Relaxed structures from a DFT study of Tc on Si's site in SiC (P63mc)

They can include metastable forms and reference structures, such as a clean host or a free molecule. Learned potentials proposed many of the starting structures, and made any amorphous part.

A periodic cell (C200Si199Tc, charge +1, net moment 2 μB), relaxed in HSE06:
400
Lattice="15.3638 0 0 -7.6819 13.3055 0 0 0 20.1123" pbc="T T T"
Si -0.001 0 -0.002
Si 3.073 0 -0.002
Si 6.146 0 -0.002
Si 9.219 0 -0.002
Si 12.29 0 -0.002
Si -1.537 2.661 -0.001
Si 1.536 2.662 -0.002
Si 4.609 2.662 -0.002
Si 7.682 2.661 -0.001
Si 10.754 2.661 -0.001
Si -3.073 5.322 -0.001
Si -0.001 5.323 -0.002
Si 6.146 5.323 -0.002
Si 9.218 5.322 -0.001
Si -4.609 7.983 -0.001
Si -1.536 7.983 -0.002
Si 1.536 7.983 -0.002
Si 4.609 7.983 -0.002
Si 7.682 7.983 -0.002
Si -6.146 10.644 -0.002
Si -3.073 10.644 -0.002
Si 3.073 10.644 -0.002
C 0 0 1.886
C 3.073 0 1.886
C 6.145 0 1.886
C 9.218 0 1.884
C 12.29 0 1.884
C -1.537 2.661 1.885
C 1.536 2.661 1.886
C 4.609 2.661 1.886
C 7.682 2.661 1.885
C 10.754 2.661 1.885
C -3.073 5.322 1.885
C -0.001 5.322 1.884
C 3.073 5.323 1.884
C 6.146 5.323 1.884
C 9.218 5.322 1.885
C -4.609 7.983 1.885
C -1.537 7.983 1.884
C 1.536 7.983 1.885
C 4.609 7.983 1.885
C 7.682 7.983 1.884
C -6.146 10.644 1.886
C -3.073 10.644 1.886
C 0 10.644 1.884
C 3.073 10.644 1.885
C 6.145 10.644 1.884
Si -0.001 1.775 2.51
Si 3.073 1.774 2.511
Si 6.146 1.775 2.51
Si 9.219 1.774 2.512
Si 12.29 1.774 2.512
Si -1.537 4.436 2.512
Si 1.536 4.437 2.51
Si 4.609 4.437 2.51
Si 7.682 4.436 2.512
Si 10.754 4.435 2.512
Si -3.073 7.096 2.512
Si 0 7.097 2.511
Si 3.073 7.097 2.512
Si 6.145 7.097 2.511
Si 9.218 7.096 2.512
Si -4.609 9.756 2.51
Si -1.535 9.756 2.51
Si 1.537 9.757 2.512
Si 4.608 9.757 2.512
Si 7.68 9.756 2.51
Si -6.146 12.419 2.511
Si -3.073 12.419 2.511
Si 0.001 12.418 2.51
Si 3.073 12.418 2.511
Si 6.144 12.418 2.51
C -0.001 1.775 4.404
C 3.073 1.774 4.407
C 6.146 1.775 4.404
C 9.218 1.774 4.405
C 12.291 1.774 4.405
C -1.537 4.436 4.405
C 1.536 4.438 4.403
C 4.609 4.438 4.403
C 7.682 4.436 4.405
C 10.754 4.435 4.405
C -3.073 7.096 4.405
C 0 7.097 4.404
C 3.073 7.097 4.404
C 6.145 7.097 4.404
C 9.218 7.096 4.405
C -4.609 9.757 4.404
C -1.534 9.756 4.403
C 1.537 9.757 4.404
C 4.608 9.757 4.404
C 7.679 9.756 4.403
C -6.146 12.418 4.407
C -3.073 12.418 4.407
C 0.002 12.417 4.403
C 3.073 12.418 4.404
C 6.143 12.417 4.402
Si 3.073 0 5.019
Si 6.151 -0.001 5.016
Si 9.22 0 5.023
Si 12.289 0 5.023
Si 15.358 -0.001 5.016
Si -1.538 2.662 5.023
Si 1.534 2.666 5.016
Si 4.611 2.666 5.016
Si 7.683 2.662 5.023
Si 10.754 2.662 5.024
Si -3.073 5.322 5.024
Si -0.001 5.324 5.023
Si 3.073 5.325 5.023
Si 6.146 5.324 5.023
Si 9.218 5.322 5.024
Si -4.609 7.981 5.023
Si -1.536 7.982 5.023
Si 1.536 7.984 5.024
Si 4.609 7.984 5.024
Si 7.681 7.982 5.023
Si -3.07 10.64 5.016
Si 0.002 10.643 5.023
Si 3.073 10.644 5.024
Si 6.143 10.643 5.023
Si 9.215 10.64 5.016
C 3.073 0 6.936
C 9.22 -0.001 6.911
C 12.289 -0.001 6.911
C -1.537 2.662 6.913
C 1.534 2.67 6.905
C 4.611 2.67 6.905
C 7.682 2.662 6.913
C 10.754 2.661 6.912
C -3.073 5.322 6.912
C 0 5.325 6.911
C 3.073 5.324 6.911
C 6.145 5.325 6.911
C 9.218 5.322 6.912
C -4.609 7.983 6.913
C -1.535 7.982 6.911
C 1.537 7.984 6.912
C 4.608 7.984 6.912
C 7.68 7.982 6.911
C -3.066 10.639 6.905
C 0.001 10.644 6.911
C 3.073 10.644 6.912
C 6.144 10.644 6.911
C 9.211 10.639 6.905
C -1.528 13.303 6.905
C 7.673 13.303 6.905
Si 1.512 0.901 7.504
Si 4.633 0.901 7.504
Si 7.69 0.888 7.537
Si 10.754 0.888 7.539
Si 13.819 0.888 7.537
Si 9.22 3.549 7.54
Si 12.289 3.549 7.54
Si -0.005 3.555 7.537
Si 3.073 3.554 7.536
Si 6.15 3.555 7.537
Si -1.537 6.209 7.539
Si 1.536 6.211 7.539
Si 4.609 6.211 7.539
Si 7.682 6.209 7.539
Si 10.754 6.207 7.54
Si -3.07 8.863 7.537
Si 0.001 8.869 7.539
Si 3.073 8.87 7.54
Si 6.144 8.869 7.539
Si 9.215 8.863 7.537
Si -4.609 11.504 7.504
Si -1.532 11.529 7.536
Si 1.538 11.531 7.539
Si 4.607 11.531 7.539
Si 7.677 11.529 7.536
C 1.45 0.937 9.405
C 4.696 0.937 9.405
C 7.697 0.89 9.431
C 10.754 0.889 9.432
C 13.812 0.89 9.431
C 9.22 3.549 9.433
C 12.289 3.549 9.433
C -0.01 3.56 9.431
C 3.073 3.554 9.432
C 6.155 3.56 9.431
C -1.538 6.208 9.432
C 1.535 6.211 9.433
C 4.61 6.211 9.433
C 7.683 6.208 9.432
C 10.754 6.207 9.433
C -3.067 8.856 9.431
C 0.001 8.869 9.433
C 3.073 8.87 9.433
C 6.144 8.869 9.433
C 9.213 8.856 9.431
C -4.609 11.432 9.405
C -1.531 11.528 9.432
C 1.538 11.531 9.433
C 4.607 11.531 9.433
C 7.676 11.528 9.432
Tc 3.073 0 10.002
Si 1.526 2.707 10.069
Si 4.62 2.707 10.068
Si 7.688 2.665 10.057
Si 10.754 2.662 10.056
Si 13.821 2.665 10.057
Si -3.074 5.322 10.056
Si -0.003 5.332 10.058
Si 3.073 5.334 10.057
Si 6.148 5.332 10.058
Si 9.219 5.322 10.056
Si -1.529 7.976 10.058
Si 1.538 7.985 10.056
Si 4.607 7.985 10.056
Si 7.674 7.976 10.058
Si 10.754 7.976 10.057
Si -3.039 10.612 10.069
Si 0.01 10.638 10.057
Si 3.073 10.642 10.056
Si 6.135 10.638 10.057
Si 9.184 10.612 10.069
Si -1.492 13.292 10.069
Si 1.546 13.303 10.058
Si 4.599 13.303 10.058
Si 7.637 13.292 10.069
C 6.152 -0.001 11.946
C 9.22 0 11.942
C 12.289 0 11.942
C 15.357 -0.001 11.946
C -1.537 2.662 11.941
C 1.534 2.668 11.946
C 4.612 2.668 11.946
C 7.682 2.662 11.941
C 10.754 2.661 11.941
C -3.073 5.322 11.941
C -0.001 5.324 11.942
C 3.073 5.324 11.942
C 6.146 5.324 11.942
C 9.218 5.322 11.941
C -4.609 7.983 11.941
C -1.535 7.982 11.942
C 1.536 7.984 11.942
C 4.609 7.984 11.942
C 7.68 7.982 11.942
C -3.069 10.639 11.946
C 0.001 10.644 11.942
C 3.073 10.644 11.942
C 6.144 10.644 11.942
C 9.214 10.639 11.946
C 3.073 0 11.988
Si -0.005 1.777 12.576
Si 3.073 1.804 12.585
Si 6.151 1.777 12.576
Si 9.22 1.774 12.573
Si 12.289 1.774 12.573
Si -1.538 4.437 12.573
Si 1.534 4.446 12.578
Si 4.611 4.446 12.578
Si 7.683 4.437 12.573
Si 10.754 4.435 12.572
Si -3.072 7.095 12.573
Si 0.001 7.097 12.574
Si 3.073 7.099 12.574
Si 6.144 7.097 12.574
Si 9.217 7.095 12.573
Si -4.609 9.751 12.576
Si -1.529 9.75 12.578
Si 1.539 9.756 12.574
Si 4.607 9.756 12.574
Si 7.674 9.75 12.578
Si -6.171 12.404 12.585
Si -3.047 12.404 12.585
Si 0.01 12.415 12.578
Si 3.073 12.417 12.574
Si 6.135 12.415 12.578
C 0 1.774 14.463
C 3.073 1.777 14.468
C 6.145 1.774 14.463
C 9.218 1.774 14.463
C 12.291 1.774 14.463
C -1.537 4.435 14.463
C 1.536 4.437 14.465
C 4.609 4.437 14.465
C 7.682 4.435 14.463
C 10.754 4.435 14.462
C -3.073 7.096 14.463
C 0 7.097 14.464
C 3.073 7.097 14.463
C 6.145 7.097 14.464
C 9.218 7.096 14.463
C -4.609 9.758 14.463
C -1.535 9.756 14.465
C 1.537 9.757 14.463
C 4.609 9.757 14.463
C 7.68 9.756 14.465
C -6.149 12.417 14.468
C -3.07 12.417 14.468
C 0.001 12.418 14.465
C 3.073 12.418 14.464
C 6.144 12.418 14.465
Si 3.073 0 15.087
Si 6.15 0.001 15.089
Si 9.22 0.001 15.087
Si 12.289 0.001 15.087
Si 15.359 0.001 15.089
Si -1.538 2.662 15.086
Si 1.533 2.665 15.09
Si 4.612 2.665 15.089
Si 7.684 2.662 15.086
Si 10.754 2.662 15.085
Si -3.074 5.322 15.085
Si -0.002 5.323 15.087
Si 3.073 5.325 15.088
Si 6.147 5.323 15.087
Si 9.219 5.322 15.085
Si -4.609 7.981 15.086
Si -1.536 7.982 15.087
Si 1.536 7.984 15.087
Si 4.609 7.984 15.087
Si 7.681 7.982 15.087
Si -3.072 10.64 15.09
Si 0.002 10.643 15.088
Si 3.073 10.644 15.087
Si 6.143 10.643 15.088
Si 9.217 10.64 15.089
C -0.001 0 16.971
C 3.073 0 16.969
C 6.146 0 16.971
C 9.218 0 16.971
C 12.291 0 16.971
C -1.537 2.661 16.97
C 1.536 2.661 16.972
C 4.609 2.661 16.971
C 7.682 2.661 16.97
C 10.754 2.661 16.97
C -3.073 5.322 16.97
C -0.001 5.322 16.971
C 3.073 5.323 16.971
C 6.146 5.322 16.971
C 9.218 5.322 16.97
C -4.609 7.983 16.97
C -1.537 7.983 16.971
C 1.536 7.983 16.971
C 4.609 7.983 16.971
C 7.682 7.983 16.971
C -6.146 10.644 16.971
C -3.073 10.644 16.972
C 0 10.644 16.971
C 3.073 10.644 16.971
C 6.145 10.644 16.971
Si 1.536 0.887 17.6
Si 4.609 0.887 17.6
Si 7.683 0.888 17.6
Si 10.754 0.888 17.6
Si 13.826 0.888 17.6
Si -0.001 3.549 17.6
Si 3.073 3.549 17.6
Si 6.146 3.549 17.6
Si 9.219 3.548 17.599
Si 12.29 3.548 17.599
Si -1.537 6.209 17.6
Si 1.536 6.21 17.6
Si 4.609 6.21 17.6
Si 7.682 6.209 17.6
Si 10.754 6.209 17.599
Si -3.073 8.869 17.6
Si 0 8.87 17.6
Si 3.073 8.87 17.6
Si 6.145 8.87 17.6
Si 9.218 8.869 17.6
Si -4.609 11.531 17.6
Si -1.536 11.531 17.6
Si 1.537 11.532 17.6
Si 4.608 11.532 17.6
Si 7.681 11.531 17.6
C 1.536 0.887 19.491
C 4.609 0.887 19.491
C 7.682 0.887 19.491
C 10.754 0.887 19.49
C 13.827 0.887 19.491
C 0 3.548 19.491
C 3.073 3.548 19.491
C 6.145 3.548 19.491
C 9.218 3.548 19.49
C 12.291 3.548 19.49
C -1.537 6.209 19.49
C 1.536 6.209 19.49
C 4.609 6.209 19.49
C 7.682 6.209 19.49
C 10.754 6.209 19.49
C -3.073 8.87 19.491
C 0 8.87 19.49
C 3.073 8.87 19.49
C 6.145 8.87 19.49
C 9.218 8.87 19.491
C -4.609 11.532 19.491
C -1.537 11.531 19.491
C 1.536 11.532 19.49
C 4.609 11.532 19.49
C 7.682 11.531 19.491
Si 3.073 5.323 20.11
Si 0 10.644 20.11
Si 6.145 10.644 20.11

A periodic cell (C200Si199Tc, net moment 1 μB), relaxed in HSE06:
400
Lattice="15.3638 0 0 -7.6819 13.3055 0 0 0 20.1123" pbc="T T T"
Si 0 0 -0.001
Si 3.072 0 -0.001
Si 6.145 0 -0.001
Si 12.29 0.001 -0.001
Si -1.537 2.662 0
Si 1.536 2.661 -0.001
Si 4.609 2.661 -0.001
Si 7.682 2.662 -0.002
Si 10.754 2.662 -0.001
Si -3.073 5.323 -0.001
Si -0.001 5.323 -0.001
Si 9.218 5.322 -0.002
Si -4.609 7.983 -0.002
Si 4.609 7.984 -0.002
Si 7.682 7.983 -0.002
Si -6.146 10.645 -0.001
Si -3.073 10.645 -0.001
C 0 0 1.886
C 3.073 0 1.886
C 6.146 0 1.885
C 9.219 0 1.883
C 12.291 0 1.884
C -1.537 2.661 1.885
C 1.537 2.661 1.886
C 4.609 2.661 1.885
C 7.683 2.661 1.884
C 10.755 2.661 1.885
C -3.073 5.322 1.885
C 0 5.322 1.884
C 3.073 5.323 1.883
C 6.146 5.323 1.883
C 9.219 5.322 1.885
C -4.609 7.983 1.884
C -1.536 7.983 1.883
C 1.537 7.983 1.884
C 4.609 7.983 1.884
C 7.682 7.983 1.883
C -6.146 10.645 1.885
C -3.072 10.645 1.885
C 0.001 10.644 1.882
C 3.073 10.644 1.884
C 6.145 10.644 1.883
Si -0.001 1.775 2.513
Si 3.073 1.773 2.515
Si 6.147 1.774 2.512
Si 9.219 1.774 2.513
Si 12.291 1.774 2.513
Si -1.536 4.435 2.513
Si 1.537 4.436 2.511
Si 4.609 4.437 2.51
Si 7.682 4.435 2.513
Si 10.755 4.435 2.513
Si -3.072 7.096 2.513
Si 0.001 7.096 2.512
Si 3.073 7.097 2.512
Si 6.146 7.096 2.512
Si 9.218 7.096 2.513
Si -4.609 9.756 2.512
Si -1.534 9.757 2.51
Si 1.537 9.757 2.512
Si 4.609 9.757 2.512
Si 7.681 9.757 2.51
Si -6.145 12.419 2.515
Si -3.074 12.419 2.514
Si 0.002 12.417 2.51
Si 3.073 12.418 2.512
Si 6.145 12.418 2.512
C 0 1.774 4.405
C 3.073 1.773 4.409
C 6.147 1.774 4.402
C 9.219 1.774 4.405
C 12.291 1.774 4.405
C -1.536 4.435 4.405
C 1.537 4.437 4.402
C 4.609 4.439 4.4
C 7.682 4.435 4.405
C 10.755 4.435 4.405
C -3.072 7.096 4.405
C 0.002 7.096 4.403
C 3.073 7.097 4.404
C 6.146 7.096 4.403
C 9.219 7.096 4.405
C -4.608 9.756 4.402
C -1.532 9.755 4.399
C 1.538 9.756 4.404
C 4.609 9.757 4.404
C 7.679 9.756 4.4
C -6.144 12.419 4.409
C -3.073 12.419 4.409
C 0.004 12.416 4.399
C 3.074 12.417 4.403
C 6.144 12.417 4.402
Si 3.073 0 5.036
Si 12.291 -0.001 5.025
Si 15.36 -0.001 5.022
Si -1.537 2.661 5.027
Si 1.536 2.665 5.022
Si 4.611 2.666 5.018
Si 7.683 2.661 5.026
Si 10.755 2.661 5.027
Si -3.072 5.322 5.027
Si 0.001 5.323 5.025
Si 3.073 5.323 5.025
Si 6.146 5.323 5.024
Si 9.219 5.322 5.026
Si -4.608 7.983 5.026
Si -1.534 7.982 5.024
Si 1.538 7.983 5.025
Si 4.61 7.983 5.025
Si 7.681 7.983 5.024
Si -3.067 10.64 5.018
Si 0.003 10.643 5.024
Si 3.074 10.644 5.025
Si 6.145 10.643 5.025
Si 9.215 10.64 5.019
Si -1.529 13.303 5.018
Si 1.538 13.304 5.024
C -1.537 2.661 6.914
C 1.535 2.67 6.905
C 4.612 2.673 6.898
C 7.683 2.661 6.912
C 10.755 2.661 6.913
C -3.072 5.322 6.913
C 0.001 5.324 6.91
C 3.073 5.323 6.912
C 6.146 5.324 6.91
C 9.219 5.322 6.912
C -4.608 7.982 6.912
C -1.532 7.981 6.909
C 1.538 7.983 6.911
C 4.61 7.983 6.912
C 7.681 7.982 6.91
C -3.061 10.634 6.898
C 0.003 10.643 6.91
C 3.074 10.643 6.912
C 6.146 10.644 6.912
C 9.21 10.637 6.899
C -4.606 13.304 6.949
C -1.522 13.3 6.898
C 1.541 13.303 6.909
C 4.608 13.304 6.91
C 7.674 13.303 6.906
Si 1.512 0.901 7.528
Si 4.643 0.904 7.519
Si 7.69 0.885 7.539
Si 10.755 0.886 7.541
Si 13.821 0.887 7.542
Si 3.074 3.548 7.539
Si 9.219 3.548 7.542
Si 12.29 3.549 7.542
Si -0.003 3.554 7.542
Si 6.148 3.553 7.539
Si -1.535 6.209 7.541
Si 1.537 6.21 7.541
Si 4.61 6.21 7.541
Si 7.682 6.209 7.54
Si 10.755 6.209 7.542
Si -3.067 8.864 7.539
Si 0.003 8.869 7.54
Si 3.074 8.87 7.541
Si 6.146 8.87 7.541
Si 9.216 8.866 7.539
Si -4.606 11.494 7.519
Si -1.533 11.529 7.538
Si 1.539 11.53 7.54
Si 4.609 11.531 7.541
Si 7.682 11.53 7.539
C 4.725 0.938 9.387
C 7.708 0.887 9.431
C 10.754 0.888 9.433
C 13.799 0.89 9.434
C 1.409 0.961 9.406
C 3.074 3.549 9.433
C 9.22 3.55 9.433
C -0.017 3.571 9.434
C 6.156 3.563 9.431
C 12.287 3.55 9.434
C -1.538 6.21 9.433
C 1.537 6.21 9.434
C 4.61 6.211 9.433
C 7.683 6.209 9.432
C 10.754 6.208 9.433
C -3.06 8.848 9.431
C 0.004 8.868 9.433
C 3.074 8.87 9.433
C 6.145 8.869 9.433
C 9.211 8.855 9.431
C -4.595 11.405 9.387
C -1.528 11.527 9.433
C 1.541 11.53 9.433
C 4.609 11.53 9.434
C 7.682 11.53 9.433
Tc 3.051 0.012 9.96
Si 1.518 2.703 10.067
Si 4.623 2.68 10.061
Si 7.686 2.662 10.054
Si 10.754 2.662 10.055
Si 13.821 2.665 10.056
Si -3.074 5.323 10.055
Si -0.005 5.334 10.058
Si 3.074 5.326 10.056
Si 6.148 5.329 10.056
Si 9.219 5.322 10.054
Si -4.608 7.98 10.054
Si -1.529 7.976 10.056
Si 1.539 7.983 10.056
Si 4.609 7.984 10.055
Si 7.678 7.978 10.056
Si -3.05 10.614 10.063
Si 0.007 10.641 10.055
Si 3.074 10.642 10.056
Si 6.143 10.642 10.056
Si 9.208 10.623 10.061
Si -1.499 13.302 10.063
Si 1.546 13.303 10.056
Si 4.597 13.304 10.058
Si 7.637 13.301 10.067
C 6.148 -0.001 11.946
C 9.219 -0.001 11.943
C 12.286 -0.001 11.944
C -1.538 2.662 11.942
C 1.533 2.671 11.949
C 4.611 2.665 11.944
C 7.681 2.661 11.94
C 10.754 2.661 11.941
C -3.073 5.323 11.941
C -0.001 5.327 11.944
C 3.073 5.324 11.943
C 6.146 5.324 11.942
C 9.218 5.323 11.941
C -4.609 7.984 11.94
C -1.535 7.984 11.943
C 1.537 7.984 11.942
C 4.609 7.984 11.942
C 7.68 7.982 11.942
C -3.07 10.643 11.946
C 0.001 10.644 11.942
C 3.073 10.644 11.942
C 6.144 10.644 11.943
C 9.215 10.641 11.944
C 7.672 13.304 11.949
C 3.058 0.008 11.997
Si -0.002 1.775 12.573
Si 3.073 1.785 12.582
Si 6.145 1.774 12.57
Si 9.218 1.774 12.57
Si 12.289 1.774 12.571
Si -1.537 4.437 12.571
Si 1.534 4.442 12.576
Si 4.61 4.438 12.573
Si 7.682 4.436 12.57
Si 10.754 4.436 12.57
Si -3.073 7.097 12.57
Si 0 7.099 12.573
Si 3.073 7.097 12.571
Si 6.145 7.097 12.572
Si 9.218 7.097 12.57
Si -4.609 9.758 12.571
Si -1.535 9.757 12.574
Si 1.537 9.757 12.571
Si 4.608 9.757 12.571
Si 7.68 9.755 12.573
Si -6.155 12.413 12.582
Si -3.075 12.42 12.571
Si 0.001 12.417 12.574
Si 3.071 12.418 12.573
Si 6.139 12.417 12.576
C -0.001 1.775 14.465
C 3.07 1.784 14.475
C 6.143 1.775 14.463
C 9.217 1.774 14.462
C 12.29 1.775 14.463
C -1.537 4.436 14.463
C 1.534 4.44 14.467
C 4.609 4.438 14.464
C 7.681 4.436 14.462
C 10.754 4.436 14.462
C -3.074 7.097 14.462
C -0.001 7.098 14.464
C 3.072 7.097 14.463
C 6.145 7.097 14.463
C 9.218 7.097 14.462
C -4.611 9.759 14.463
C -1.536 9.758 14.465
C 1.536 9.758 14.463
C 4.608 9.757 14.463
C 7.68 9.757 14.464
C -6.156 12.416 14.475
C -3.073 12.419 14.466
C 0 12.418 14.465
C 3.071 12.418 14.464
C 6.141 12.418 14.467
Si 3.069 0.002 15.082
Si 6.144 0.001 15.085
Si 9.217 0.001 15.085
Si 12.288 0.001 15.086
Si 15.359 0 15.089
Si -1.538 2.662 15.084
Si 1.534 2.665 15.089
Si 4.608 2.664 15.088
Si 7.68 2.661 15.083
Si 10.753 2.662 15.083
Si -3.074 5.323 15.083
Si -0.002 5.324 15.086
Si 3.072 5.324 15.086
Si 6.145 5.323 15.084
Si 9.218 5.323 15.083
Si -4.61 7.985 15.083
Si -1.537 7.984 15.085
Si 1.536 7.984 15.084
Si 4.609 7.984 15.084
Si 7.681 7.983 15.084
Si -3.074 10.645 15.085
Si 0 10.645 15.085
Si 3.072 10.645 15.084
Si 6.144 10.644 15.086
Si 9.215 10.644 15.088
C 3.071 0.001 16.97
C 6.145 0.001 16.971
C 9.217 0.001 16.97
C 12.289 0.001 16.971
C 15.361 0.002 16.974
C -1.538 2.662 16.971
C 1.534 2.663 16.974
C 4.609 2.663 16.973
C 7.681 2.662 16.97
C 10.754 2.662 16.969
C -3.074 5.323 16.969
C -0.002 5.323 16.971
C 3.072 5.323 16.971
C 6.145 5.323 16.97
C 9.218 5.323 16.969
C -4.61 7.984 16.97
C -1.538 7.984 16.97
C 1.536 7.984 16.97
C 4.609 7.984 16.97
C 7.682 7.983 16.97
C -3.074 10.645 16.971
C -0.001 10.645 16.971
C 3.072 10.645 16.97
C 6.145 10.645 16.971
C 9.217 10.644 16.973
Si 1.535 0.888 17.599
Si 4.608 0.888 17.599
Si 7.681 0.888 17.599
Si 10.754 0.888 17.599
Si 13.826 0.888 17.6
Si -0.002 3.549 17.6
Si 3.072 3.549 17.6
Si 6.145 3.549 17.6
Si 9.218 3.549 17.598
Si 12.29 3.549 17.598
Si -1.538 6.21 17.599
Si 1.535 6.21 17.599
Si 4.609 6.21 17.598
Si 7.682 6.21 17.598
Si 10.754 6.21 17.598
Si -3.074 8.871 17.599
Si -0.001 8.871 17.598
Si 3.072 8.871 17.598
Si 6.145 8.87 17.598
Si 9.218 8.87 17.6
Si -4.61 11.533 17.599
Si -1.537 11.532 17.598
Si 1.536 11.532 17.598
Si 4.608 11.532 17.599
Si 7.681 11.532 17.6
C 1.536 0.887 19.492
C 4.609 0.887 19.491
C 7.681 0.888 19.49
C 10.754 0.888 19.49
C 13.827 0.888 19.492
C -0.001 3.549 19.492
C 3.072 3.549 19.491
C 6.146 3.549 19.491
C 9.218 3.549 19.49
C 12.29 3.549 19.49
C -1.537 6.209 19.49
C 1.536 6.21 19.49
C 4.609 6.21 19.49
C 7.682 6.209 19.489
C 10.754 6.209 19.49
C -3.073 8.871 19.49
C 0 8.87 19.489
C 3.073 8.871 19.49
C 6.145 8.87 19.49
C 9.218 8.87 19.491
C -4.61 11.532 19.491
C -1.537 11.532 19.49
C 1.536 11.532 19.489
C 4.609 11.532 19.49
C 7.681 11.532 19.491
Si 9.218 0.001 20.11
Si 3.072 5.323 20.11
Si 6.146 5.323 20.11
Si -1.537 7.983 20.11
Si 1.536 7.984 20.11
Si 0 10.644 20.109
Si 3.073 10.645 20.11
Si 6.145 10.645 20.11
